Relaxed structures: Im-3m Ta(110) on P63mc InN(0001)A

11 cells of Ta(110) on 8 of InN(0001)A, with [3-3-1] along [11-20]; the film is strained by +4.8% and −1.8% in the plane and −1.7% along its normal. The learned potential PET-MAD placed the film on the substrate, for up to three pairs of terminations. DFT then relaxed up to 6 Å on each side of the interface, with the rest of the substrate held and the rest of the film rigid, and the same atoms of each slab alone.

The interface (In64N64Ta55), relaxed in r2SCAN+rVV10:
183
Lattice="7.0808 0 0 0 12.2644 0 0 0 46.08" pbc="T T F"
N 3.545 2.076 6.821
N 1.802 5.083 6.828
N 5.282 5.09 6.825
N 0.004 8.209 6.821
N 1.742 11.222 6.825
N 5.343 11.216 6.828
In 1.969 0.907 7.441
In 5.117 0.903 7.439
In 3.544 4.084 7.404
In 7.08 4.304 7.44
In 1.576 7.035 7.439
In 5.509 7.039 7.441
In 0.004 10.216 7.404
In 3.539 10.436 7.44
N 1.759 1.03 9.597
N 5.324 1.029 9.595
N 0 4.071 9.597
N 3.54 4.085 9.625
N 1.783 7.161 9.595
N 5.299 7.162 9.597
N 0 10.217 9.625
N 3.54 10.203 9.597
In 0 2.042 10.294
In 3.541 2.064 10.277
In 1.789 5.098 10.275
In 5.292 5.098 10.276
In 0.001 8.197 10.277
In 3.541 8.174 10.294
In 1.752 11.23 10.276
In 5.33 11.23 10.275
N 0 2.044 12.444
N 3.54 2.044 12.444
N 1.77 5.11 12.444
N 5.311 5.11 12.444
N 0 8.176 12.444
N 3.54 8.176 12.444
N 1.77 11.242 12.444
N 5.311 11.242 12.444
In 1.77 1.022 13.138
In 5.311 1.022 13.138
In 0 4.088 13.138
In 3.54 4.088 13.138
In 1.77 7.154 13.138
In 5.311 7.154 13.138
In 0 10.22 13.138
In 3.54 10.22 13.138
N 1.77 1.022 15.305
N 5.311 1.022 15.305
N 0 4.088 15.305
N 3.54 4.088 15.305
N 1.77 7.154 15.305
N 5.311 7.154 15.305
N 0 10.22 15.305
N 3.54 10.22 15.305
In 0 2.044 15.999
In 3.54 2.044 15.999
In 1.77 5.11 15.999
In 5.311 5.11 15.999
In 0 8.176 15.999
In 3.54 8.176 15.999
In 1.77 11.242 15.999
In 5.311 11.242 15.999
N 0 2.044 18.167
N 3.54 2.044 18.167
N 1.77 5.11 18.167
N 5.311 5.11 18.167
N 0 8.176 18.167
N 3.54 8.176 18.167
N 1.77 11.242 18.167
N 5.311 11.242 18.167
In 1.77 1.022 18.861
In 5.311 1.022 18.861
In 0 4.088 18.861
In 3.54 4.088 18.861
In 1.77 7.154 18.861
In 5.311 7.154 18.861
In 0 10.22 18.861
In 3.54 10.22 18.861
N 1.77 1.022 21.028
N 5.311 1.022 21.028
N 0 4.088 21.028
N 3.54 4.088 21.028
N 1.77 7.154 21.028
N 5.311 7.154 21.028
N 0 10.22 21.028
N 3.54 10.22 21.028
In 0 2.044 21.722
In 3.54 2.044 21.722
In 1.77 5.11 21.722
In 5.311 5.11 21.722
In 0 8.176 21.722
In 3.54 8.176 21.722
In 1.77 11.242 21.722
In 5.311 11.242 21.722
N 3.553 2.049 23.888
N 7.075 2.041 23.91
N 1.799 5.125 23.889
N 5.318 5.103 23.872
N 0.011 8.187 23.874
N 3.551 8.19 23.906
N 1.759 11.243 23.899
N 5.294 11.251 23.886
In 0.02 4.111 24.54
In 5.335 7.145 24.539
In 1.789 1.027 24.561
In 5.298 1.012 24.599
In 3.56 4.088 24.591
In 1.768 7.17 24.587
In 3.535 10.239 24.597
In 7.055 10.222 24.584
N 1.809 1.027 26.74
N 0.059 4.143 26.705
N 3.587 4.072 26.749
N 5.351 7.107 26.689
N 6.997 10.205 26.732
N 5.318 1.007 26.8
N 1.748 7.186 26.76
N 3.513 10.248 26.793
In 0.037 2.083 27.262
In 3.585 8.164 27.348
In 1.843 5.132 27.521
In 5.346 5.095 27.522
In 1.677 11.231 27.48
In 3.564 2.057 27.588
In 7.019 8.172 27.577
In 5.276 11.241 27.631
Ta 6.579 3.363 30.057
Ta 3.957 4.063 30.112
Ta 3.518 7.076 30.12
Ta 4.832 0.932 30.203
N 6.959 1.329 30.168
Ta 1.958 1.767 30.19
Ta 6.11 6.413 30.164
Ta 5.291 9.452 30.22
Ta 2.875 11.1 30.17
Ta 0.192 11.573 30.161
Ta 1.074 8.654 30.305
N 3.142 9.091 30.253
Ta 1.473 5.246 30.44
Ta 6.934 1.321 32.439
Ta 2.474 0.233 32.502
Ta 4.37 2.465 32.465
Ta 1.788 3.488 32.525
Ta 6.318 4.673 32.503
Ta 3.766 5.732 32.513
Ta 5.725 7.973 32.501
Ta 3.174 9.124 32.476
Ta 0.559 10.229 32.524
Ta 5.059 11.356 32.469
Ta 1.21 6.934 32.563
Ta 4.727 0.757 34.784
Ta 2.152 1.872 34.784
Ta 6.658 2.987 34.784
Ta 4.083 4.102 34.784
Ta 1.508 5.217 34.784
Ta 6.014 6.332 34.784
Ta 3.44 7.447 34.784
Ta 0.865 8.561 34.784
Ta 5.371 9.676 34.784
Ta 2.796 10.791 34.784
Ta 0.221 11.906 34.784
Ta 2.478 0.198 37.114
Ta 6.984 1.313 37.114
Ta 4.409 2.428 37.114
Ta 1.834 3.543 37.114
Ta 6.34 4.658 37.114
Ta 3.765 5.773 37.114
Ta 1.19 6.888 37.114
Ta 5.696 8.003 37.114
Ta 3.122 9.118 37.114
Ta 0.547 10.233 37.114
Ta 5.053 11.348 37.114
Ta 4.74 0.755 39.274
Ta 2.165 1.87 39.274
Ta 6.671 2.985 39.274
Ta 4.096 4.1 39.274
Ta 1.521 5.215 39.274
Ta 6.027 6.33 39.274
Ta 3.452 7.445 39.274
Ta 0.878 8.56 39.274
Ta 5.383 9.675 39.274
Ta 2.809 10.79 39.274
Ta 0.234 11.904 39.274

The strained slab of Im-3m Ta(110) alone (Ta55), relaxed in r2SCAN+rVV10:
55
Lattice="7.0808 0 0 0 12.2644 0 0 0 22.4" pbc="T T F"
Ta 4.759 0.785 6.716
Ta 2.185 1.9 6.716
Ta 6.691 3.015 6.716
Ta 4.115 4.13 6.716
Ta 1.541 5.245 6.716
Ta 6.047 6.36 6.716
Ta 3.472 7.475 6.716
Ta 0.897 8.59 6.716
Ta 5.403 9.704 6.716
Ta 2.828 10.82 6.716
Ta 0.254 11.935 6.716
Ta 2.506 0.228 8.913
Ta 7.011 1.343 8.913
Ta 4.437 2.458 8.913
Ta 1.862 3.572 8.913
Ta 6.368 4.688 8.912
Ta 3.793 5.802 8.912
Ta 1.218 6.917 8.913
Ta 5.724 8.032 8.913
Ta 3.149 9.147 8.913
Ta 0.574 10.262 8.913
Ta 5.08 11.377 8.912
Ta 4.757 0.785 11.2
Ta 2.182 1.9 11.2
Ta 6.688 3.015 11.2
Ta 4.114 4.13 11.2
Ta 1.539 5.245 11.2
Ta 6.045 6.36 11.2
Ta 3.47 7.475 11.2
Ta 0.895 8.589 11.2
Ta 5.401 9.704 11.2
Ta 2.826 10.819 11.2
Ta 0.251 11.934 11.2
Ta 2.508 0.226 13.53
Ta 7.014 1.341 13.53
Ta 4.439 2.456 13.53
Ta 1.864 3.571 13.53
Ta 6.37 4.686 13.53
Ta 3.796 5.801 13.53
Ta 1.221 6.916 13.53
Ta 5.727 8.031 13.53
Ta 3.152 9.146 13.53
Ta 0.577 10.261 13.53
Ta 5.083 11.376 13.53
Ta 4.77 0.783 15.69
Ta 2.195 1.898 15.69
Ta 6.701 3.013 15.69
Ta 4.126 4.128 15.69
Ta 1.552 5.243 15.69
Ta 6.058 6.358 15.69
Ta 3.483 7.473 15.69
Ta 0.908 8.588 15.69
Ta 5.414 9.703 15.69
Ta 2.839 10.818 15.69
Ta 0.264 11.933 15.69
